Relaxed structures: Fm-3m AgBr(100) on P63/mmc LiO(10-12)

5 cells of AgBr(100) on 3 of LiO(10-12), with [031] along [10-1-1]; the film is strained by +2.5% and +2.2% in the plane and −1.9% along its normal. The learned potential PET-MAD placed the film on the substrate, for up to three pairs of terminations. DFT then relaxed up to 6 Å on each side of the interface, with the rest of the substrate held and the rest of the film rigid, and the same atoms of each slab alone.

The interface (40 Ag, 40 Br, 96 Li and 96 O atoms), relaxed in r2SCAN+rVV10:
272
Lattice="0 9.2752 0 -9.3014 0 0 0 0 51.84" pbc="T T F"
O -9.299 1.157 6.643
O -6.198 1.157 6.643
O -3.098 1.157 6.643
Li -7.743 5.266 6.869
Li -4.643 5.266 6.869
Li -1.542 5.266 6.869
O -9.292 6.235 7.131
O -6.191 6.235 7.131
O -3.091 6.235 7.131
Li -7.757 7.879 7.29
Li -4.657 7.879 7.29
Li -1.556 7.879 7.29
O -6.203 9.116 7.403
O -3.103 9.116 7.403
O -0.003 9.116 7.403
Li -7.75 0.949 7.522
Li -4.65 0.949 7.522
Li -1.549 0.949 7.522
Li -9.297 2.794 7.562
Li -6.197 2.794 7.562
Li -3.096 2.794 7.562
O -9.295 4.901 7.901
O -6.194 4.901 7.901
O -3.094 4.901 7.901
O -7.747 2.675 8.727
O -4.646 2.675 8.727
O -1.546 2.675 8.727
Li -9.299 6.639 9.037
Li -6.198 6.639 9.037
Li -3.098 6.639 9.037
O -7.749 7.758 9.377
O -4.648 7.758 9.377
O -1.548 7.758 9.377
Li -6.206 9.221 9.411
Li -3.105 9.221 9.411
Li -0.005 9.221 9.411
O -7.751 1.393 9.545
O -4.651 1.393 9.545
O -1.55 1.393 9.545
Li -7.755 4.547 9.501
Li -4.654 4.547 9.501
Li -1.554 4.547 9.501
Li -6.201 2.482 9.896
Li -3.1 2.482 9.896
Li 0 2.482 9.896
O -7.749 6.489 10.224
O -4.649 6.489 10.224
O -1.548 6.489 10.224
O -9.3 4.193 10.842
O -6.199 4.193 10.842
O -3.099 4.193 10.842
Li -7.751 8.199 11.267
Li -4.651 8.199 11.267
Li -1.55 8.199 11.267
O -6.201 0.07 11.551
O -3.1 0.07 11.551
O 0 0.07 11.551
Li -7.751 1.502 11.632
Li -4.651 1.502 11.632
Li -1.55 1.502 11.632
Li -6.201 6.14 11.632
Li -3.1 6.14 11.632
Li 0 6.14 11.632
O -6.201 2.934 11.713
O -3.1 2.934 11.713
O 0 2.934 11.713
Li -7.751 4.08 11.997
Li -4.651 4.08 11.997
Li -1.55 4.08 11.997
O -6.201 8.09 12.443
O -3.1 8.09 12.443
O 0 8.09 12.443
O -7.751 5.744 13.011
O -4.651 5.744 13.011
O -1.55 5.744 13.011
Li -6.201 0.479 13.456
Li -3.1 0.479 13.456
Li 0 0.479 13.456
O -7.751 1.625 13.741
O -4.651 1.625 13.741
O -1.55 1.625 13.741
Li -6.201 3.057 13.821
Li -3.1 3.057 13.821
Li 0 3.057 13.821
Li -7.751 7.694 13.821
Li -4.651 7.694 13.821
Li -1.55 7.694 13.821
O -7.751 4.489 13.902
O -4.651 4.489 13.902
O -1.55 4.489 13.902
Li -6.201 5.635 14.186
Li -3.1 5.635 14.186
Li 0 5.635 14.186
O -7.751 0.369 14.632
O -4.651 0.369 14.632
O -1.55 0.369 14.632
O -6.201 7.299 15.2
O -3.1 7.299 15.2
O 0 7.299 15.2
Li -7.751 2.033 15.646
Li -4.651 2.033 15.646
Li -1.55 2.033 15.646
O -6.201 3.179 15.93
O -3.1 3.179 15.93
O 0 3.179 15.93
Li -7.751 4.611 16.011
Li -4.651 4.611 16.011
Li -1.55 4.611 16.011
Li -6.201 9.249 16.011
Li -3.1 9.249 16.011
Li 0 9.249 16.011
O -6.201 6.043 16.091
O -3.1 6.043 16.091
O 0 6.043 16.091
Li -7.751 7.189 16.375
Li -4.651 7.189 16.375
Li -1.55 7.189 16.375
O -6.201 1.924 16.821
O -3.1 1.924 16.821
O 0 1.924 16.821
O -7.751 8.853 17.389
O -4.651 8.853 17.389
O -1.55 8.853 17.389
Li -6.201 3.588 17.835
Li -3.1 3.588 17.835
Li 0 3.588 17.835
O -7.751 4.734 18.119
O -4.651 4.734 18.119
O -1.55 4.734 18.119
Li -7.751 1.528 18.2
Li -4.651 1.528 18.2
Li -1.55 1.528 18.2
Li -6.201 6.166 18.2
Li -3.1 6.166 18.2
Li 0 6.166 18.2
O -7.751 7.598 18.281
O -4.651 7.598 18.281
O -1.55 7.598 18.281
Li -6.201 8.744 18.565
Li -3.1 8.744 18.565
Li 0 8.744 18.565
O -7.756 3.487 19.008
O -4.644 3.483 18.997
O -1.55 3.488 19.005
O -9.297 1.153 19.59
O -6.202 1.169 19.581
O -3.102 1.168 19.582
Li -7.765 5.157 19.99
Li -4.638 5.157 19.981
Li -1.543 5.158 19.989
O -6.206 6.253 20.293
O -3.086 6.295 20.306
Li -6.181 3.101 20.387
Li -3.095 3.109 20.399
Li -0.02 3.088 20.43
O -0.003 6.263 20.364
Li -7.766 7.729 20.43
Li -4.641 7.742 20.378
Li -1.537 7.726 20.422
O -9.294 9.161 20.444
O -6.197 9.18 20.439
O -3.11 9.172 20.428
Li -1.55 1.013 20.731
Li -7.747 1.026 20.77
Li -4.653 1.049 20.756
O -6.175 4.99 21.151
O -3.098 5.043 21.174
O -0.023 5.006 21.232
O -4.653 2.773 21.834
O -7.769 2.678 21.9
O -1.539 2.758 21.85
Li -6.168 6.741 22.16
Li -3.106 6.777 22.242
Li 0 6.733 22.349
Li -7.7 4.763 22.404
Li -4.622 4.804 22.442
Li -1.621 4.794 22.433
O -4.658 7.883 22.382
O -7.732 7.863 22.456
O -1.546 7.91 22.483
Li -9.291 9.144 22.538
Li -6.175 9.15 22.509
Li -3.127 9.206 22.495
O -1.576 1.404 22.561
O -4.643 1.466 22.63
O -7.744 1.356 22.685
Li -6.192 2.423 23.024
Li -3.086 2.45 22.983
Li -0.029 2.344 23.052
O -7.67 6.537 23.181
O -4.641 6.637 23.246
O -1.611 6.658 23.34
Br -3.039 4.357 24.758
Br -6.884 3.896 24.997
Ag -6.088 6.607 25.082
Ag -7.379 0.837 25.353
Ag -0.265 4.972 25.41
Br -4.856 9.172 25.366
Ag -2.317 7.192 25.454
Br -0.55 1.904 25.558
Br -8.689 7.589 25.815
Ag -3.194 1.829 25.913
Ag -6.755 3.781 28.002
Ag -2.946 5.553 27.988
Br -5.673 6.343 28.041
Br -2.26 8.295 28.037
Ag -1.133 1.764 28.232
Br -0.283 4.623 28.215
Ag -4.934 9.188 28.187
Br -7.474 1.104 28.266
Br -3.95 2.912 28.268
Ag -8.425 7.489 28.378
Br -4.853 0.01 30.99
Ag -7.643 0.937 30.99
Br -1.132 1.865 30.99
Ag -3.922 2.792 30.99
Br -6.713 3.72 30.99
Ag -0.202 4.647 30.99
Br -2.992 5.575 30.99
Ag -5.783 6.502 30.99
Br -8.573 7.43 30.99
Ag -2.062 8.357 30.99
Ag -4.853 0.01 33.804
Br -7.643 0.937 33.804
Ag -1.132 1.865 33.804
Br -3.922 2.792 33.804
Ag -6.713 3.72 33.804
Br -0.202 4.647 33.804
Ag -2.992 5.575 33.804
Br -5.783 6.502 33.804
Ag -8.573 7.43 33.804
Br -2.062 8.357 33.804
Br -4.853 0.01 36.618
Ag -7.643 0.937 36.618
Br -1.132 1.865 36.618
Ag -3.922 2.792 36.618
Br -6.713 3.72 36.618
Ag -0.202 4.647 36.618
Br -2.992 5.575 36.618
Ag -5.783 6.502 36.618
Br -8.573 7.43 36.618
Ag -2.062 8.357 36.618
Ag -4.853 0.01 39.432
Br -7.643 0.937 39.432
Ag -1.132 1.865 39.432
Br -3.922 2.792 39.432
Ag -6.713 3.72 39.432
Br -0.202 4.647 39.432
Ag -2.992 5.575 39.432
Br -5.783 6.502 39.432
Ag -8.573 7.43 39.432
Br -2.062 8.357 39.432
Br -4.842 0.018 42.194
Br -1.121 1.873 42.194
Br -6.702 3.728 42.194
Br -2.982 5.583 42.194
Br -8.563 7.438 42.194
Ag -7.628 0.948 42.365
Ag -3.908 2.803 42.365
Ag -0.187 4.658 42.365
Ag -5.768 6.514 42.365
Ag -2.048 8.368 42.365
Ag -4.849 0.013 44.939
Ag -1.129 1.868 44.939
Ag -6.709 3.723 44.939
Ag -2.989 5.578 44.939
Ag -8.57 7.433 44.939
Br -7.641 0.94 45.183
Br -3.92 2.795 45.183
Br -0.2 4.65 45.183
Br -5.781 6.505 45.183
Br -2.06 8.36 45.183

The strained slab of Fm-3m AgBr(100) alone (40 Ag and 40 Br atoms), relaxed in r2SCAN+rVV10:
80
Lattice="0 9.2752 0 -9.3014 0 0 0 0 33.6" pbc="T T F"
Br -0.611 1.893 6.777
Br -2.952 5.096 6.831
Br -8.151 7.269 6.848
Br -4.817 9.131 6.884
Br -6.45 3.634 6.979
Ag -7.333 0.881 7.063
Ag -9.051 4.495 7.069
Ag -5.418 6.302 7.091
Ag -3.208 1.985 7.384
Ag -1.277 6.848 7.833
Ag -1.099 1.886 9.631
Ag -4.885 0.003 9.715
Ag -6.709 3.699 9.736
Ag -3.037 5.502 9.735
Ag -8.449 7.433 9.759
Br -2.079 8.48 9.79
Br -7.657 0.899 9.863
Br -3.93 2.783 9.877
Br -0.207 4.642 9.864
Br -5.717 6.488 9.868
Ag -7.631 0.925 12.613
Br -1.12 1.853 12.613
Ag -3.911 2.781 12.613
Br -6.701 3.708 12.613
Ag -0.19 4.636 12.613
Br -2.981 5.563 12.613
Ag -5.771 6.491 12.613
Br -8.561 7.418 12.613
Ag -2.05 8.346 12.613
Br -4.841 9.273 12.613
Br -7.631 0.925 15.428
Ag -1.12 1.853 15.428
Br -3.911 2.781 15.428
Ag -6.701 3.708 15.428
Br -0.19 4.636 15.428
Ag -2.981 5.563 15.428
Br -5.771 6.491 15.428
Ag -8.561 7.418 15.428
Br -2.05 8.346 15.428
Ag -4.841 9.273 15.428
Ag -7.631 0.925 18.242
Br -1.12 1.853 18.242
Ag -3.911 2.781 18.242
Br -6.701 3.708 18.242
Ag -0.19 4.636 18.242
Br -2.981 5.563 18.242
Ag -5.771 6.491 18.242
Br -8.561 7.418 18.242
Ag -2.05 8.346 18.242
Br -4.841 9.273 18.242
Br -7.631 0.925 21.056
Ag -1.12 1.853 21.056
Br -3.911 2.781 21.056
Ag -6.701 3.708 21.056
Br -0.19 4.636 21.056
Ag -2.981 5.563 21.056
Br -5.771 6.491 21.056
Ag -8.561 7.418 21.056
Br -2.05 8.346 21.056
Ag -4.841 9.273 21.056
Br -4.83 0.006 23.818
Br -1.11 1.861 23.818
Br -6.691 3.716 23.818
Br -2.97 5.571 23.818
Br -8.551 7.426 23.818
Ag -7.617 0.937 23.989
Ag -3.896 2.792 23.989
Ag -0.175 4.647 23.989
Ag -5.756 6.502 23.989
Ag -2.036 8.357 23.989
Ag -4.837 0.001 26.562
Ag -1.117 1.856 26.562
Ag -6.698 3.711 26.562
Ag -2.977 5.566 26.562
Ag -8.558 7.421 26.562
Br -7.629 0.928 26.806
Br -3.909 2.784 26.806
Br -0.188 4.638 26.806
Br -5.769 6.494 26.806
Br -2.048 8.349 26.806

The interface (40 Ag, 40 Br, 96 Li and 96 O atoms), relaxed in r2SCAN+rVV10:
272
Lattice="0 9.2752 0 -9.3014 0 0 0 0 53.76" pbc="T T F"
O -7.748 4.568 7.094
O -4.647 4.568 7.094
O -1.547 4.568 7.094
Li -6.262 2.397 7.305
Li -3.161 2.397 7.305
Li -0.061 2.397 7.305
Li -9.3 5.441 7.31
Li -6.2 5.441 7.31
Li -3.099 5.441 7.31
O -7.8 3.331 7.963
O -4.699 3.331 7.963
O -1.599 3.331 7.963
O -9.287 1.087 8.636
O -6.186 1.087 8.636
O -3.086 1.087 8.636
Li -7.752 4.983 9.015
Li -4.652 4.983 9.015
Li -1.551 4.983 9.015
O -9.298 6.206 9.177
O -6.198 6.206 9.177
O -3.097 6.206 9.177
Li -7.762 7.777 9.382
Li -4.662 7.777 9.382
Li -1.562 7.777 9.382
O -6.206 9.04 9.351
O -3.105 9.04 9.351
O -0.005 9.04 9.351
Li -9.295 2.962 9.503
Li -6.195 2.962 9.503
Li -3.094 2.962 9.503
Li -7.743 0.962 9.606
Li -4.642 0.962 9.606
Li -1.542 0.962 9.606
O -6.205 4.991 10.117
O -3.104 4.991 10.117
O -0.004 4.991 10.117
O -7.746 2.649 10.753
O -4.645 2.649 10.753
O -1.545 2.649 10.753
Li -6.202 6.637 11.127
Li -3.101 6.637 11.127
Li -0.001 6.637 11.127
O -7.75 7.772 11.415
O -4.65 7.772 11.415
O -1.55 7.772 11.415
Li -6.205 9.22 11.454
Li -3.104 9.22 11.454
Li -0.004 9.22 11.454
O -7.75 1.369 11.579
O -4.649 1.369 11.579
O -1.549 1.369 11.579
Li -7.755 4.575 11.555
Li -4.655 4.575 11.555
Li -1.554 4.575 11.555
Li -9.3 2.489 11.907
Li -6.199 2.489 11.907
Li -3.099 2.489 11.907
O -7.751 6.535 12.307
O -4.651 6.535 12.307
O -1.55 6.535 12.307
O -6.201 4.189 12.875
O -3.1 4.189 12.875
O 0 4.189 12.875
Li -7.751 8.199 13.32
Li -4.651 8.199 13.32
Li -1.55 8.199 13.32
O -6.201 0.07 13.605
O -3.1 0.07 13.605
O 0 0.07 13.605
Li -7.751 1.502 13.685
Li -4.651 1.502 13.685
Li -1.55 1.502 13.685
Li -6.201 6.14 13.685
Li -3.1 6.14 13.685
Li 0 6.14 13.685
O -6.201 2.934 13.766
O -3.1 2.934 13.766
O 0 2.934 13.766
Li -7.751 4.08 14.05
Li -4.651 4.08 14.05
Li -1.55 4.08 14.05
O -6.201 8.09 14.496
O -3.1 8.09 14.496
O 0 8.09 14.496
O -7.751 5.744 15.064
O -4.651 5.744 15.064
O -1.55 5.744 15.064
Li -6.201 0.479 15.51
Li -3.1 0.479 15.51
Li 0 0.479 15.51
O -7.751 1.625 15.794
O -4.651 1.625 15.794
O -1.55 1.625 15.794
Li -6.201 3.057 15.875
Li -3.1 3.057 15.875
Li 0 3.057 15.875
Li -7.751 7.694 15.875
Li -4.651 7.694 15.875
Li -1.55 7.694 15.875
O -7.751 4.489 15.955
O -4.651 4.489 15.955
O -1.55 4.489 15.955
Li -6.201 5.635 16.239
Li -3.1 5.635 16.239
Li 0 5.635 16.239
O -7.751 0.369 16.685
O -4.651 0.369 16.685
O -1.55 0.369 16.685
O -6.201 7.299 17.253
O -3.1 7.299 17.253
O 0 7.299 17.253
Li -7.751 2.033 17.699
Li -4.651 2.033 17.699
Li -1.55 2.033 17.699
O -6.201 3.179 17.983
O -3.1 3.179 17.983
O 0 3.179 17.983
Li -7.751 4.611 18.064
Li -4.651 4.611 18.064
Li -1.55 4.611 18.064
O -6.201 6.043 18.145
O -3.1 6.043 18.145
O 0 6.043 18.145
Li -6.201 9.249 18.064
Li -3.1 9.249 18.064
Li 0 9.249 18.064
Li -7.751 7.189 18.429
Li -4.651 7.189 18.429
Li -1.55 7.189 18.429
O -6.201 1.924 18.874
O -3.1 1.924 18.874
O 0 1.924 18.874
O -7.751 8.853 19.443
O -4.651 8.853 19.443
O -1.55 8.853 19.443
Li -9.296 3.584 19.883
Li -6.199 3.583 19.877
Li -3.108 3.583 19.885
O -1.55 4.735 20.148
O -7.747 4.733 20.169
O -4.654 4.726 20.176
Li -9.299 6.178 20.225
Li -6.198 6.188 20.227
Li -3.105 6.186 20.23
Li -7.752 1.53 20.322
Li -1.546 1.538 20.283
O -7.739 7.59 20.302
O -4.655 7.592 20.302
O -1.554 7.59 20.298
Li -4.65 1.524 20.359
Li -9.295 8.742 20.586
Li -6.197 8.768 20.628
Li -3.107 8.753 20.614
O -1.548 3.497 21.043
O -7.751 3.501 21.072
O -4.657 3.491 21.078
O -9.292 1.116 21.668
O -6.18 1.142 21.725
O -3.121 1.119 21.722
Li -7.752 5.214 22.021
Li -4.654 5.208 22.023
Li -1.549 5.194 22.003
O -3.1 6.364 22.345
Li -1.539 7.665 22.341
Li -6.218 3.099 22.397
O -9.298 6.331 22.372
O -6.204 6.327 22.395
Li -7.747 7.687 22.378
Li -4.656 7.711 22.357
O -9.283 9.07 22.439
Li -3.052 3.105 22.462
Li -0.034 3.089 22.456
O -6.168 9.11 22.514
O -3.126 9.076 22.497
Li -1.54 0.814 22.81
Li -7.753 0.859 22.949
Li -4.624 0.913 23.113
O -3.106 5.118 23.199
O -6.199 5.09 23.273
O -0.007 5.101 23.253
O -7.787 2.788 23.921
O -1.529 2.972 23.881
O -4.593 2.895 24.036
Li -7.762 4.736 24.315
Li -1.583 4.897 24.317
Li -4.623 4.868 24.357
O -1.604 1.568 24.455
O -7.733 1.486 24.716
Li -6.228 2.517 24.905
O -4.577 1.722 25.007
Li -0.053 2.327 24.958
Li -2.959 2.68 25.047
Br -9.265 7.794 25.72
Ag -2.551 0.024 25.979
Br -3.05 4.956 26.601
Br -4.989 8.382 26.598
Br -6.909 4.196 26.793
Ag -7.593 0.858 26.888
Ag -4.718 1.881 27.27
Ag -7.247 6.917 27.263
Br -1.021 1.812 27.387
Ag -0.804 6.165 27.577
Ag -3.195 5.434 29.391
Ag -4.762 9.079 29.412
Ag -6.87 3.592 29.543
Br -7.447 0.698 29.588
Br -2.177 8.082 29.638
Br -4.113 2.741 29.678
Br -0.207 4.656 29.711
Br -5.907 6.388 29.7
Ag -8.667 7.451 29.693
Ag -1.168 1.7 29.903
Ag -7.749 0.8 32.468
Br -1.238 1.727 32.468
Ag -4.028 2.655 32.468
Br -6.819 3.582 32.468
Ag -0.308 4.51 32.468
Br -3.098 5.437 32.468
Ag -5.889 6.365 32.468
Br -8.679 7.292 32.468
Ag -2.168 8.22 32.468
Br -4.959 9.147 32.468
Br -7.749 0.8 35.282
Ag -1.238 1.727 35.282
Br -4.028 2.655 35.282
Ag -6.819 3.582 35.282
Br -0.308 4.51 35.282
Ag -3.098 5.437 35.282
Br -5.889 6.365 35.282
Ag -8.679 7.292 35.282
Br -2.168 8.22 35.282
Ag -4.959 9.147 35.282
Ag -7.749 0.8 38.096
Br -1.238 1.727 38.096
Ag -4.028 2.655 38.096
Br -6.819 3.582 38.096
Ag -0.308 4.51 38.096
Br -3.098 5.437 38.096
Ag -5.889 6.365 38.096
Br -8.679 7.292 38.096
Ag -2.168 8.22 38.096
Br -4.959 9.147 38.096
Br -7.749 0.8 40.91
Ag -1.238 1.727 40.91
Br -4.028 2.655 40.91
Ag -6.819 3.582 40.91
Br -0.308 4.51 40.91
Ag -3.098 5.437 40.91
Br -5.889 6.365 40.91
Ag -8.679 7.292 40.91
Br -2.168 8.22 40.91
Ag -4.959 9.147 40.91
Br -1.228 1.735 43.672
Br -6.808 3.59 43.672
Br -3.088 5.445 43.672
Br -8.668 7.3 43.672
Br -4.948 9.155 43.672
Ag -7.734 0.811 43.843
Ag -4.014 2.666 43.843
Ag -0.293 4.521 43.843
Ag -5.874 6.376 43.843
Ag -2.154 8.231 43.843
Ag -1.235 1.73 46.416
Ag -6.815 3.585 46.416
Ag -3.095 5.441 46.416
Ag -8.676 7.296 46.416
Ag -4.955 9.15 46.416
Br -7.747 0.803 46.66
Br -4.026 2.658 46.66
Br -0.306 4.513 46.66
Br -5.887 6.368 46.66
Br -2.166 8.223 46.66
